Relaxed structures: amorphous SiO2/HfO2 with an oxide layer of 75% Yb and 25% B

Each slab has the added oxide between SiO2 below and HfO2 above. Learned potentials melted, quenched and relaxed it. DFT then relaxed only its middle, for up to 12 steps.

A slab (B2Hf24O108Si24Yb6), relaxed in r2SCAN:
164
Lattice="10.5 0 0 0 10.5 0 0 0 29" pbc="T T F"
O 4.412 6.795 5.297
O 7.144 5.593 5.399
O 6.762 8.245 5.437
O 9.366 8.758 5.446
O 7.743 0.365 5.631
O 1.712 7.989 5.628
O 1.966 5.513 5.833
Si 6.051 6.814 5.812
O 9.973 4.476 5.88
Si 2.872 6.86 6.018
Si 7.913 9.271 6.026
O 7.751 3.126 6.176
Si 8.308 4.665 6.202
O 5.55 1.588 6.307
Si 0.274 8.526 6.265
Si 7.18 1.645 6.506
Si 0.908 4.649 6.739
O 0.64 10.018 6.756
O 3.124 0.401 6.858
O 1.903 3.441 7.262
Si 4.538 0.977 7.425
O 5.881 6.712 7.424
O 10.245 7.582 7.465
O 8.402 5.485 7.599
O 3.268 7.054 7.596
Si 1.796 0.036 7.728
O 7.734 9.245 7.675
O 4.245 4.676 7.8
O 7.498 1.3 8.084
O 0.429 5.288 8.172
Si 4.544 6.226 8.182
Si 9.655 6.299 8.25
Si 3.195 3.532 8.274
O 5.365 10.351 8.275
O 4.045 2.17 8.383
O 1.057 1.199 8.622
Si 6.973 10.341 8.633
O 2.264 9.379 8.773
O 4.789 6.559 9.749
O 9.348 6.798 9.718
O 2.693 3.863 9.769
O 9.62 0.475 10.194
Si 0.611 1.041 10.169
O 7.187 10.238 10.228
Si 2.111 9.098 10.367
O 3.609 8.713 10.815
O 0.733 2.46 10.884
O 1.585 0.007 10.977
Si 4.062 7.177 11.049
O 1.173 7.91 11
Si 1.832 3.62 11.089
Si 8.897 7.189 11.211
Si 8.53 10.288 11.166
O 2.797 6.135 11.309
O 7.408 6.59 11.404
O 8.384 4.118 11.469
O 0.808 4.828 11.498
O 8.891 8.765 11.468
Si 1.172 6.438 11.849
O 5.774 4.514 12.13
Si 7.25 5.09 12.056
O 10.015 6.594 12.264
O 2.738 3.362 12.406
O 8.523 0.569 12.572
O 4.632 7.177 12.55
Yb 9.682 4.136 13.039
Yb 4.069 5.021 13.079
O 1.752 6.326 13.528
O 0.083 2.085 13.648
O 7.863 5.39 13.585
O 3.212 10.179 13.674
Si 9.122 1.387 13.871
Yb 2.733 1.94 14.116
O 8.145 2.69 14.058
Yb 3.27 7.987 14.122
O 4.911 1.076 14.5
B 4.3 10.399 14.457
O 4.311 3.618 14.742
O 4.308 6.341 14.902
O 10.151 5.582 15.01
Yb 6.299 2.581 15.145
O 8.892 0.414 15.171
Si 1.224 5.997 15.177
O 4.657 9.301 15.307
Hf 8.117 5.988 15.461
O 2.067 4.744 15.837
O 1.733 7.442 15.76
O 7.362 7.68 15.833
O 2.23 1.254 15.931
O 6.644 4.622 15.86
Hf 4.472 5.021 16.265
B 4.46 9.308 16.681
Si 8.555 0.673 16.761
O 7.462 1.896 16.856
O 3.218 9.369 17.241
O 5.018 3.224 17.447
O 9.942 1.159 17.479
O 5.515 9.243 17.537
O 8.227 9.752 17.547
O 8.329 6.015 17.575
Hf 1.645 0.72 17.656
O 3.226 6.029 17.703
O 0.57 6.109 17.747
O 5.735 6.111 17.737
Hf 7.19 7.874 17.834
O 0.664 9.407 17.799
Yb 7.061 4.161 17.999
Hf 1.823 7.783 17.989
O 1.204 2.67 18.065
Hf 1.805 4.502 18.134
O 3.349 0.897 18.868
O 8.835 4.058 19.108
Hf 9.716 6.064 19.25
Hf 9.918 2.367 19.303
Hf 4.533 2.55 19.303
Hf 4.528 6.168 19.34
O 8.658 7.886 19.259
Hf 4.521 9.693 19.338
Hf 9.663 9.75 19.262
O 3.342 4.227 19.418
O 3.356 7.926 19.387
O 8.656 0.905 19.676
O 0.678 7.678 19.722
O 5.907 7.865 19.689
O 0.727 0.707 19.755
O 5.694 0.832 19.761
O 5.892 4.296 19.773
O 0.671 4.518 19.779
O 4.746 2.574 21.395
O 9.999 2.572 21.371
O 4.745 6.073 21.394
O 9.998 6.071 21.371
O 4.744 9.572 21.395
O 9.998 9.572 21.371
O 2.027 2.566 21.581
O 7.272 2.575 21.579
O 2.026 6.067 21.578
O 7.272 6.072 21.58
O 2.027 9.568 21.581
O 7.27 9.573 21.581
Hf 0.913 0.817 21.859
Hf 6.157 0.824 21.876
Hf 0.913 4.317 21.857
Hf 6.157 4.323 21.877
Hf 0.912 7.818 21.857
Hf 6.157 7.822 21.877
Hf 3.493 2.566 22.978
Hf 8.75 2.572 22.959
Hf 3.492 6.067 22.976
Hf 8.75 6.071 22.959
Hf 3.493 9.567 22.978
Hf 8.749 9.571 22.959
O 10.04 0.822 23.327
O 10.043 4.319 23.327
O 10.042 7.822 23.326
O 2.344 0.816 23.399
O 4.788 0.821 23.351
O 7.601 0.825 23.394
O 2.345 4.317 23.394
O 4.788 4.321 23.353
O 7.603 4.324 23.395
O 2.345 7.816 23.395
O 4.788 7.818 23.352
O 7.603 7.821 23.393

A slab (B2Hf24O108Si24Yb6), relaxed in r2SCAN:
164
Lattice="10.5 0 0 0 10.5 0 0 0 29" pbc="T T F"
O 4.008 6.889 5.31
O 0.987 2.714 5.448
O 1.86 5.415 5.436
O 1.375 8.033 5.494
O 0.278 0.039 5.641
O 5.607 4.732 5.68
O 6.736 7.254 5.695
O 9.162 8.438 5.848
Si 2.464 6.873 5.907
O 5.872 1.86 6.031
Si 5.41 6.345 6.004
Si 0.933 4.253 6.069
Si 0.179 8.973 6.147
O 9.908 4.815 6.175
Si 1.073 1.298 6.3
O 6.916 9.828 6.293
O 2.594 0.757 6.521
Si 6.163 3.413 6.497
O 7.766 3.491 6.516
Si 7.649 8.38 6.486
Si 6.219 0.589 7.028
Si 8.824 4.387 7.316
O 2.664 7.051 7.527
O 1.383 4.031 7.599
O 5.21 6.527 7.603
O 4.829 0.07 7.724
O 0.377 8.959 7.745
O 0.527 1.597 7.83
Si 3.307 0.58 7.976
O 5.564 3.476 7.998
O 8.032 5.595 7.995
O 7.292 1.156 8.14
O 7.77 8.082 8.096
Si 3.836 6.4 8.454
O 3.392 2.081 8.598
Si 0.557 3.048 8.578
O 9.531 3.603 8.556
O 3.46 4.846 8.576
Si 4.21 3.451 8.862
O 2.446 10.055 8.938
Si 8.25 6.823 8.979
Si 1.06 9.333 9.164
O 9.851 6.741 9.257
Si 7.18 1.026 9.781
O 3.975 7.039 9.913
O 1.209 3.065 10.028
O 1.414 7.996 10.057
O 0.133 10.212 10.147
O 5.589 0.645 10.31
O 8.085 10.278 10.335
O 4.371 3.577 10.465
O 7.602 6.783 10.472
O 7.372 2.393 10.552
Si 0.219 7.079 10.56
O 5.831 8.618 11.109
Si 9.437 10.1 11.222
Yb 2.382 4.032 11.322
Si 4.383 7.805 11.287
O 0.666 5.74 11.372
O 9.631 8.141 11.426
Si 5.105 10.049 11.421
O 3.63 9.309 11.469
Yb 5.782 2.674 11.851
Si 8.262 7.183 11.909
O 4.325 6.798 12.517
O 9.471 0.338 12.586
O 3.259 2.644 12.61
O 8.913 5.894 12.617
O 5.363 0.447 12.787
O 6.038 4.603 12.848
O 10.171 3.538 12.922
Si 10.334 5.113 12.854
O 7.499 8.061 12.967
O 7.126 2.684 13.655
B 6.623 3.927 13.922
O 0.88 5.684 13.889
Yb 9.159 1.982 14.247
Si 3.26 2.917 14.195
Hf 5.131 6.054 14.254
Si 5.03 0.28 14.429
O 3.765 4.434 14.427
B 7.645 7.852 14.388
O 4.151 9.498 14.733
O 4.176 1.669 14.838
O 6.534 7.312 14.942
O 1.884 2.943 15.045
O 8.811 8.179 14.964
O 6.385 4.508 15.132
O 6.404 0.248 15.277
O 9.79 0.396 15.403
O 3.726 6.736 15.444
Yb 1.992 5.314 15.617
Hf 10.386 9.137 15.768
O 1.818 9.989 15.938
O 1.326 7.456 16
O 8.539 2.923 16.224
Hf 3.143 8.49 16.22
Yb 2.288 1.467 16.567
Yb 6.421 3.435 17.038
O 0.058 5.221 17.096
Hf 6.371 10.226 17.221
O 4.822 8.967 17.447
O 0.56 2.1 17.529
O 3.928 3.045 17.505
O 10.124 8.513 17.614
Hf 9.663 3.602 17.744
O 2.465 5.618 17.828
O 5.856 1.46 17.853
O 5.531 5.177 17.952
Hf 0.857 6.885 18.028
O 2.499 8.193 18.282
O 7.891 9.844 18.255
O 7.869 4.15 18.517
O 2.685 0.679 18.553
Hf 3.716 4.576 18.89
O 7.759 7.167 19.217
Hf 4.28 1.72 19.253
Hf 9.082 8.708 19.339
Hf 1.013 1.639 19.435
Hf 4.09 8.572 19.355
Hf 6.811 5.535 19.454
O 2.597 3.041 19.635
O 10.318 3.225 19.706
O 4.96 6.845 19.815
O 10.465 7.101 19.764
O 4.982 10.329 19.808
O 10.434 10.41 19.822
O 5.261 3.457 19.86
O 3.725 1.644 21.447
O 8.976 1.647 21.435
O 3.725 5.143 21.447
O 8.979 5.149 21.432
O 3.722 8.651 21.447
O 8.976 8.658 21.433
O 1.007 1.648 21.638
O 6.254 1.645 21.641
O 1.008 5.146 21.634
O 6.254 5.148 21.633
O 1.005 8.65 21.64
O 6.251 8.648 21.634
Hf 5.14 3.396 21.927
Hf 10.393 3.396 21.918
Hf 5.139 6.897 21.927
Hf 10.395 6.897 21.916
Hf 5.137 10.397 21.93
Hf 10.391 10.4 21.92
Hf 2.477 1.645 23.033
Hf 7.731 1.646 23.023
Hf 2.476 5.143 23.031
Hf 7.73 5.148 23.017
Hf 2.475 8.647 23.033
Hf 7.729 8.649 23.019
O 3.774 3.393 23.403
O 6.584 3.401 23.448
O 9.024 3.399 23.388
O 1.332 6.894 23.448
O 3.774 6.896 23.403
O 6.585 6.899 23.447
O 9.027 6.9 23.385
O 3.773 10.396 23.408
O 9.025 10.4 23.396
O 1.329 3.397 23.454
O 1.329 10.398 23.454
O 6.583 10.395 23.452

A slab (B2Hf24O108Si24Yb6), relaxed in r2SCAN:
164
Lattice="10.5 0 0 0 10.5 0 0 0 29" pbc="T T F"
O 7.545 0.778 5.206
O 10.329 0.141 5.322
O 1.851 8.677 5.434
O 4.796 1.503 5.55
O 2.276 0.732 5.7
O 6.737 3.185 5.718
O 2.401 5.958 5.652
Si 8.825 0.057 5.935
O 4.416 7.71 5.935
O 8.548 8.969 5.929
Si 6.364 1.635 5.963
Si 1.202 10.078 6.027
O 6.147 5.694 6.13
Si 2.773 7.508 6.087
O 2.776 3.269 6.21
Si 3.366 1.736 6.317
Si 2.027 4.667 6.62
O 0.393 4.509 6.666
Si 6.69 4.343 6.83
O 9.346 6.672 6.871
Si 5.548 6.995 6.891
Si 8.456 7.984 7.195
O 8.212 4.478 7.373
O 6.854 7.806 7.404
O 8.913 0.657 7.467
O 6.475 1.238 7.545
Si 9.656 5.201 7.482
O 0.888 9.844 7.618
O 2.497 7.604 7.687
O 3.584 1.217 7.832
O 5.593 3.934 7.973
O 2.55 5.073 8.108
O 4.798 6.534 8.252
Si 7.773 1.135 8.529
O 9.142 8.653 8.5
Si 3.217 6.475 8.598
Si 0.05 9.358 8.92
O 10.115 5.268 9.029
Si 3.508 1.468 9.408
O 8.297 2.372 9.456
Si 5.325 3.678 9.568
O 7.205 0.067 9.682
O 10.083 0.141 9.815
O 4.952 2.103 9.799
O 2.343 2.5 9.883
O 1.22 8.728 9.922
O 3.01 6.785 10.113
O 3.136 0.111 10.185
O 4.05 4.44 10.196
O 6.659 4.067 10.408
Si 10.341 5.299 10.6
Si 8.041 3.328 10.747
Si 2.673 3.768 10.843
O 1.374 4.752 10.841
Si 2.136 9.644 10.964
O 9.233 4.288 11.152
Si 6.944 10.232 11.272
Si 9.971 0.213 11.43
O 10.339 6.676 11.377
O 5.94 8.957 11.57
Yb 1.883 6.873 11.776
O 10.039 1.751 11.895
O 3.139 8.76 11.921
O 8.51 10.087 11.874
O 6.165 0.965 12.012
O 0.917 10.109 11.971
O 7.956 2.65 12.322
O 3.005 3.538 12.38
O 4.651 6.703 12.544
Si 4.721 8.328 12.51
B 9.309 2.269 12.943
O 5.58 3.563 12.932
Si 6.428 2.213 13.035
Hf 4.11 4.912 13.371
O 2.221 5.839 13.561
O 4.708 8.925 13.992
O 9.618 2.365 14.178
O 6.655 1.783 14.524
O 0.4 8.496 14.87
Yb 0.862 6.363 15.121
O 7.345 9.06 15.21
O 4.412 4.633 15.287
O 10.183 4.631 15.632
O 2.081 1.145 15.806
Hf 5.436 9.233 15.855
Yb 0.359 2.498 16.011
O 7.5 4.685 16.032
Hf 9.053 8.847 15.991
Hf 1.559 9.698 16.001
Yb 6.133 3.114 16.06
O 9.2 6.87 16.245
O 10.171 0.173 16.342
O 2.453 6.574 16.333
Si 8.913 5.252 16.459
O 3.465 9.66 16.569
O 5.659 0.518 16.67
Hf 3.31 4.954 16.992
O 1.827 3.649 17.115
O 4.313 2.937 17.28
Hf 3.531 1.055 17.445
O 5.616 8.305 17.569
O 0.851 8.902 17.714
O 8.467 9.351 17.863
O 6.974 2.462 17.967
O 10.111 2.306 18.06
O 9.164 4.934 18.058
Hf 10.212 0.243 18.438
O 4.578 5.61 18.387
Hf 6.653 0.413 18.492
O 1.809 0.991 18.564
O 1.084 5.758 18.703
B 10.19 5.477 19.041
O 4.845 1.048 19.069
Yb 1.418 3.199 19.228
Hf 5.021 7.359 19.208
O 8.469 1.007 19.336
Hf 8.454 3.07 19.309
Yb 5.041 3.292 19.377
Hf 1.221 7.734 19.39
O 3.136 8.124 19.532
O 9.766 6.745 19.57
O 6.86 6.788 19.609
Hf 8.248 8.067 19.567
O 10.257 9.313 19.948
O 6.705 9.46 19.933
O 3.171 3.973 19.968
O 6.874 4.036 20.014
O 10.137 4.26 19.97
O 1.447 2.827 21.592
O 4.948 2.827 21.59
O 8.45 2.829 21.588
O 1.44 8.079 21.585
O 4.949 8.077 21.585
O 8.459 8.079 21.585
O 1.447 0.106 21.779
O 4.948 0.102 21.781
O 8.45 0.105 21.776
O 1.445 5.353 21.781
O 4.947 5.352 21.782
O 8.447 5.355 21.777
Hf 3.195 4.238 22.075
Hf 6.698 4.239 22.072
Hf 10.195 4.236 22.072
Hf 3.195 9.491 22.068
Hf 6.701 9.49 22.066
Hf 10.198 9.486 22.07
Hf 1.447 1.572 23.174
Hf 4.948 1.574 23.171
Hf 8.45 1.572 23.17
Hf 1.444 6.825 23.169
Hf 4.947 6.824 23.168
Hf 8.449 6.824 23.168
O 3.198 2.867 23.547
O 6.699 2.866 23.543
O 10.194 2.864 23.546
O 3.194 8.118 23.536
O 6.7 8.117 23.536
O 10.198 8.116 23.548
O 3.197 0.426 23.596
O 6.699 0.425 23.595
O 10.198 0.421 23.597
O 3.196 5.678 23.597
O 6.698 5.677 23.595
O 10.195 5.673 23.597

A slab (B2Hf24O108Si24Yb6), relaxed in r2SCAN:
164
Lattice="10.5 0 0 0 10.5 0 0 0 29" pbc="T T F"
O 3.939 5.173 5.325
O 6.318 6.711 5.302
O 8.316 8.392 5.481
O 9.181 1.003 5.622
O 1.421 1.264 5.556
O 1.202 4.577 5.621
O 3.978 0.631 5.757
O 8.992 4.563 5.819
O 10.44 6.802 5.829
O 5.67 9.144 5.789
O 0.269 9.429 5.757
O 6.534 1.057 5.981
Si 5.37 5.598 5.994
Si 0.126 0.5 6.14
Si 6.825 8.054 6.064
O 6.305 4.277 6.151
Si 2.709 4.539 6.213
Si 9.786 8.22 6.187
Si 10.389 5.257 6.301
Si 5.329 0.082 6.431
Si 2.78 1.459 6.425
O 3.137 3.019 6.51
Si 7.97 1.132 6.704
Si 7.769 4.099 6.809
O 8.038 2.604 7.339
O 4.993 6.322 7.395
O 2.613 5.385 7.597
O 7.034 8.044 7.693
O 0.086 0.824 7.752
O 9.595 8.329 7.803
O 8.042 10.459 7.816
O 2.591 0.856 7.926
O 10.423 5.112 7.936
O 5.168 0.045 8.055
O 7.86 4.992 8.159
Si 3.793 6.082 8.438
Si 8.206 8.943 8.381
Si 1.27 0.757 8.853
O 3.072 7.529 8.858
Si 9.235 4.966 9.028
Si 4.144 0.411 9.193
O 1.392 9.726 9.368
O 1.149 1.959 9.838
O 4.253 5.329 9.752
O 4.205 1.79 9.913
Si 2.504 8.621 9.907
O 8.335 9.137 9.928
O 9.715 3.716 9.977
O 8.891 6.228 10.006
O 3.771 9.673 10.09
Si 0.519 3.157 10.774
O 6.379 5.975 11.018
O 1.698 4.237 11.149
O 5.469 3.559 11.234
Si 4.993 5.132 11.223
Si 7.9 6.35 11.323
O 2.002 8.012 11.28
Si 4.637 2.22 11.482
Si 8.653 9.187 11.519
O 10.226 9.161 11.885
O 5.515 0.985 12.023
O 7.924 7.826 11.993
O 7.978 0.024 12.057
O 3.286 2.433 12.336
O 0.54 2.553 12.299
O 8.574 5.337 12.39
O 4.093 5.404 12.489
O 0.083 6.682 12.486
Si 0.851 8.101 12.458
Si 1.977 3.412 12.618
Si 6.904 0.859 12.943
B 9.799 5.7 13.022
O 7.306 2.337 13.329
O 1.526 8.538 13.848
O 10.035 4.937 14.05
O 2.117 4.059 14.056
O 6.595 0.023 14.295
O 6.22 5.239 14.278
Yb 8.08 3.93 14.404
B 6.5 6.546 14.499
O 5.555 7.595 14.508
Yb 4.138 4.811 14.647
O 7.766 6.958 14.818
Yb 3.559 8.406 15.146
Hf 7.133 8.807 15.383
O 9.019 9.364 15.512
O 9.625 3.007 15.626
Yb 0.64 4.523 15.843
O 0.568 6.594 15.818
Hf 0.336 8.445 15.828
Yb 5.812 1.505 15.892
O 4.176 3.001 15.851
O 3.448 6.358 15.892
O 4.528 10.093 15.943
O 7.1 3.277 16.154
O 2.096 9.17 16.498
O 6.918 8.654 17.289
O 7.328 1.054 17.427
Hf 8.656 2.794 17.354
O 9.814 4.53 17.681
O 10.166 8.421 17.684
O 9.918 1.196 17.783
O 4.843 1.332 17.789
Hf 3.698 3.06 17.831
O 2.133 4.413 17.8
O 4.875 4.811 17.771
Hf 3.53 6.329 17.949
O 4.304 8.187 17.853
Hf 3.491 10.167 17.855
Yb 8.655 9.92 17.967
O 2.339 1.558 18.11
O 1.86 6.64 18.963
O 7.282 3.121 19.081
O 7.073 6.54 19.114
O 1.938 9.793 19.149
Hf 0.505 4.909 19.187
Hf 6.008 8.24 19.164
Hf 0.722 1.107 19.253
Hf 6.21 1.219 19.282
Hf 6.169 4.832 19.337
Hf 0.682 8.224 19.343
O 7.18 9.947 19.532
O 4.677 10.09 19.626
O 4.669 3.037 19.712
O 10.447 2.99 19.748
O 4.626 6.459 19.752
O 9.989 6.519 19.808
O 9.97 9.99 19.787
O 0.657 1.255 21.378
O 5.908 1.255 21.38
O 0.658 4.764 21.376
O 5.908 4.761 21.38
O 0.659 8.262 21.377
O 5.908 8.261 21.38
O 3.38 1.265 21.573
O 8.63 1.266 21.573
O 3.381 4.764 21.574
O 8.629 4.765 21.572
O 3.38 8.264 21.573
O 8.632 8.263 21.573
Hf 4.495 3.015 21.866
Hf 9.743 3.016 21.863
Hf 4.495 6.515 21.863
Hf 9.746 6.514 21.861
Hf 4.496 10.014 21.863
Hf 9.746 10.014 21.861
Hf 1.91 1.261 22.962
Hf 7.16 1.262 22.964
Hf 1.909 4.763 22.962
Hf 7.16 4.763 22.964
Hf 1.91 8.263 22.962
Hf 7.162 8.262 22.963
O 0.617 3.015 23.332
O 5.867 3.013 23.337
O 0.616 6.516 23.334
O 5.867 6.517 23.336
O 0.616 10.014 23.334
O 5.867 10.015 23.335
O 3.057 3.013 23.39
O 8.308 3.015 23.39
O 3.057 6.513 23.387
O 8.309 6.512 23.388
O 3.057 10.014 23.386
O 8.308 10.013 23.386

A slab (B2Hf24O108Si24Yb6), relaxed in r2SCAN:
164
Lattice="10.5 0 0 0 10.5 0 0 0 29" pbc="T T F"
O 1.486 5.811 5.107
O 1.448 0.438 5.4
O 2.027 2.975 5.363
O 0.643 8.482 5.463
O 9.312 0.175 5.781
O 3.98 1.221 5.778
Si 1.259 4.335 5.82
O 6.756 0.891 5.943
O 10.128 4.132 5.859
Si 1.515 7.2 6.016
O 5.111 9.277 6.024
Si 0.287 9.986 6.022
Si 2.407 1.551 6.096
O 3.102 7.544 6.229
Si 5.26 0.381 6.349
Si 8.188 0.898 6.755
Si 4.492 8.036 6.907
O 7.865 5.227 7.036
O 8.543 2.497 7.082
Si 9.067 4.085 7.115
O 5.612 6.841 7.103
O 1.867 4.511 7.323
O 0.76 6.857 7.422
O 0.387 9.993 7.646
O 2.063 1.444 7.727
O 5.217 0.581 7.949
Si 6.961 6.324 7.902
O 8.077 10.421 8.101
Si 0.943 5.465 8.243
O 7.754 7.709 8.335
O 10.018 4.666 8.366
O 4.125 8.691 8.364
Si 0.948 0.635 8.647
O 10.332 1.744 9.08
Si 7.734 9.156 9.058
Si 4.861 9.972 9.057
O 6.536 5.443 9.207
O 8.27 3.432 9.681
O 1.533 5.765 9.738
O 6.256 9.427 9.673
O 1.406 10.474 10.019
Si 9.364 2.347 10.244
Si 7.511 4.732 10.305
O 3.928 10.315 10.311
O 8.709 9.112 10.356
O 2.308 8.097 10.668
O 8.436 5.957 10.808
Si 2.529 9.684 10.843
O 8.502 1.136 10.873
Si 1.623 6.684 11.088
O 10.242 3.045 11.403
O 6.702 4.095 11.541
Si 8.591 10.188 11.572
O 0.171 6.885 11.753
Si 9.193 6.341 12.207
O 2.605 6.074 12.259
O 2.514 9.999 12.405
O 9.93 10.068 12.503
O 7.316 10.049 12.563
Si 5.97 4.218 12.947
O 5.171 5.672 12.901
O 4.861 3.022 13.013
Si 9.913 3.413 12.975
O 9.274 4.933 12.997
O 8.352 7.382 13.117
Si 3.649 5.833 13.466
O 8.883 2.335 13.597
Yb 6.478 8.356 13.642
O 2.721 1.716 13.816
O 0.725 3.577 13.847
Si 2.329 0.159 13.85
B 10.097 9.985 13.86
Si 3.773 2.892 14.235
O 6.837 4.177 14.285
O 3.213 4.477 14.32
Yb 7.679 0.84 14.392
O 0.842 10.253 14.37
O 3.83 7.093 14.506
O 9.077 9.713 14.749
O 0.459 7.174 14.766
O 3.213 9.797 14.914
O 6.064 10.057 14.951
O 6.89 7.362 15.409
Hf 2.063 7.952 15.432
Yb 0.835 4.759 15.506
O 4.499 2.412 15.575
Yb 9.019 7.53 15.679
O 9.261 5.374 16.04
Hf 7.673 4.184 16.076
Yb 4.588 0.446 16.187
O 7.634 2.056 16.26
O 2.25 6.219 16.508
O 1.536 3.128 16.621
Yb 5.33 6.706 16.604
O 1.476 9.063 16.869
O 6.244 4.949 17.048
B 8.275 2.026 17.481
O 8.896 8.241 17.845
O 5.762 0.28 17.921
O 8.703 3.293 17.883
O 8.518 0.83 18.13
O 6.194 7.896 18.094
O 3.12 0.72 18.172
O 3.668 7.685 18.172
Hf 2.199 2.697 18.343
O 3.605 4.263 18.28
Hf 2.391 5.941 18.52
Hf 7.208 9.514 18.509
Hf 2.169 9.261 18.673
O 0.981 4.586 18.912
O 1.127 7.408 19.092
O 0.515 2.18 19.305
O 5.865 2.446 19.626
Hf 9.697 4.057 19.633
Hf 9.779 7.832 19.602
O 0.508 9.755 19.596
Hf 4.742 0.795 19.703
Hf 9.745 0.794 19.813
Hf 4.941 4.168 19.814
Hf 4.985 7.646 19.812
O 5.918 5.887 19.851
O 9.052 5.949 20.019
O 5.973 9.513 20.082
O 3.377 2.459 20.22
O 3.449 9.446 20.236
O 8.557 9.478 20.171
O 8.674 2.474 20.336
O 3.413 6.045 20.261
O 4.596 0.722 21.867
O 9.843 0.732 21.855
O 4.6 4.225 21.865
O 9.844 4.229 21.859
O 4.6 7.717 21.87
O 9.847 7.726 21.86
O 2.069 0.717 22.051
O 7.315 0.732 22.059
O 2.069 4.217 22.053
O 7.317 4.234 22.064
O 2.073 7.716 22.058
O 7.318 7.729 22.062
Hf 3.185 2.469 22.344
Hf 8.431 2.482 22.344
Hf 3.187 5.965 22.348
Hf 8.433 5.981 22.348
Hf 3.186 9.468 22.349
Hf 8.43 9.481 22.342
Hf 0.596 0.72 23.439
Hf 0.597 4.218 23.442
Hf 0.598 7.718 23.443
Hf 5.847 0.727 23.453
Hf 5.846 4.227 23.454
Hf 5.848 7.725 23.457
O 4.553 2.477 23.822
O 9.803 2.477 23.815
O 4.55 5.969 23.83
O 9.801 5.976 23.821
O 4.55 9.474 23.828
O 9.8 9.481 23.813
O 1.745 2.466 23.866
O 6.996 2.479 23.875
O 1.742 5.965 23.867
O 6.995 5.981 23.88
O 1.741 9.467 23.866
O 6.992 9.479 23.872

A slab (B2Hf24O108Si24Yb6), relaxed in r2SCAN:
164
Lattice="10.5 0 0 0 10.5 0 0 0 29" pbc="T T F"
O 3.78 10.468 5.144
O 1.109 0.936 5.223
O 9.047 0.356 5.434
O 6.567 9.819 5.403
O 8.426 7.992 5.562
Si 2.573 0.771 5.904
Si 8.095 9.594 5.935
Si 10.237 1.318 6.058
O 10.096 2.97 6.068
O 6.473 6.124 6.06
Si 5.128 10.182 6.069
O 3.135 2.263 6.242
O 8.878 5.301 6.307
Si 7.968 6.648 6.417
O 5.051 3.951 6.588
O 5.435 1.147 6.75
Si 4.541 2.48 7.039
Si 9.962 4.317 7.031
O 4.681 8.892 6.954
Si 5.628 5.337 7.211
O 0.673 5.413 7.31
O 2.347 10.496 7.34
O 8.275 9.634 7.548
O 10.433 0.871 7.613
O 2.32 7.533 7.729
O 4.578 6.407 7.819
O 7.896 7.128 7.986
Si 3.906 7.888 7.967
Si 0.96 6.769 8.204
O 10.276 7.886 8.192
Si 1.273 0.52 8.444
O 6.603 4.826 8.409
O 9.624 3.639 8.477
Si 8.754 8.41 8.5
O 4.354 2.448 8.645
O 1.885 1.865 9.152
O 4.028 8.613 9.383
Si 3.16 2.686 9.73
O 0.987 10.004 9.702
O 1.291 6.377 9.758
Si 9.306 3.4 10.028
O 2.665 4.204 10.034
Si 6.536 4.597 9.996
O 8.622 8.661 10.037
O 6.142 10.262 10.199
O 7.768 3.644 10.338
O 9.563 1.838 10.408
O 6.683 6.147 10.542
Si 4.859 9.414 10.492
Si 2.415 5.692 10.657
O 5.295 3.954 10.752
O 3.956 6.275 10.785
O 10.029 4.252 11.246
O 3.447 2.178 11.29
Si 0.749 9.803 11.312
Si 5.421 6.654 11.396
O 3.754 10.073 11.445
O 5.506 8.245 11.479
Yb 7.524 9.349 11.581
Si 9.197 1.262 11.873
O 1.021 8.36 11.931
O 9.737 10.227 11.852
O 1.525 0.516 12.105
Si 3.094 0.824 12.161
O 2.069 5.648 12.236
O 7.664 0.957 12.286
Yb 4.17 4.325 12.447
Si 9.634 4.002 12.836
O 9.043 6.762 12.787
O 5.574 5.932 12.851
O 9.661 2.339 13.017
Hf 0.401 6.84 13.107
O 8.07 4.247 13.346
O 7.067 8.347 13.505
O 3.672 1.061 13.661
O 0.203 4.793 13.744
O 5.272 2.815 13.851
B 3.978 2.377 13.992
O 3.033 3.352 14.022
Hf 7.428 6.186 14.015
Yb 7.269 2.118 14.065
O 0.26 7.322 15.033
Si 7.008 8.98 14.995
O 7.197 0.085 15.22
Yb 1.924 4.72 15.386
O 0.643 2.872 15.52
O 6.19 6.022 15.506
O 8.849 5.627 15.568
O 8.197 8.025 15.638
O 5.545 8.68 15.645
O 3.247 6.339 15.675
O 8.105 2.53 15.894
Si 9.495 7.086 16.063
Hf 9.539 3.8 16.392
O 2.802 0.443 16.556
Hf 4.806 6.857 16.601
Yb 4.71 10.326 16.849
Hf 1.657 1.921 16.947
O 2.957 3.481 16.865
O 0.554 4.989 17.064
Yb 8.14 0.813 17.305
O 9.473 9.72 17.459
O 10.193 1.921 17.671
O 9.729 7.129 17.662
O 5.86 1.378 17.767
O 4.657 8.541 17.982
O 4.812 5.416 18.13
O 8.747 4.363 18.182
Hf 3.205 4.098 18.736
O 1.879 2.354 18.988
Hf 10.459 5.586 19.004
O 7.313 9.841 18.965
Hf 9.049 8.764 19.058
O 8.181 2.05 19.152
B 8.365 3.512 19.295
O 1.89 5.354 19.283
O 7.169 7.259 19.276
Hf 0.021 1.793 19.678
Hf 6.067 1.909 19.675
Hf 6.095 5.677 19.716
Hf 5.706 8.816 19.682
O 7.141 3.904 19.888
O 4.623 3.404 20.017
O 4.956 0.188 20.121
O 9.725 3.661 20.105
O 9.858 7.119 20.115
O 9.898 10.472 20.091
O 4.759 7.068 20.258
O 0.658 1.846 21.796
O 5.911 1.846 21.802
O 0.662 5.342 21.794
O 5.911 5.347 21.802
O 0.661 8.843 21.796
O 5.914 8.843 21.8
O 3.386 1.848 21.998
O 8.632 1.847 21.99
O 3.384 5.349 21.996
O 8.634 5.349 21.989
O 8.636 8.847 21.99
O 3.383 8.85 21.998
Hf 4.5 0.098 22.289
Hf 9.749 0.098 22.278
Hf 4.5 3.6 22.287
Hf 9.748 3.598 22.276
Hf 4.498 7.1 22.288
Hf 9.75 7.098 22.277
Hf 1.913 1.847 23.382
Hf 7.166 1.845 23.384
Hf 1.912 5.345 23.382
Hf 7.167 5.348 23.383
Hf 1.911 8.847 23.384
Hf 7.168 8.844 23.384
O 0.62 0.097 23.751
O 3.059 0.098 23.813
O 5.874 0.096 23.759
O 8.315 0.096 23.805
O 0.619 3.598 23.75
O 3.06 3.598 23.81
O 5.872 3.6 23.759
O 8.313 3.598 23.802
O 0.618 7.098 23.751
O 3.058 7.098 23.811
O 5.872 7.102 23.758
O 8.315 7.096 23.807
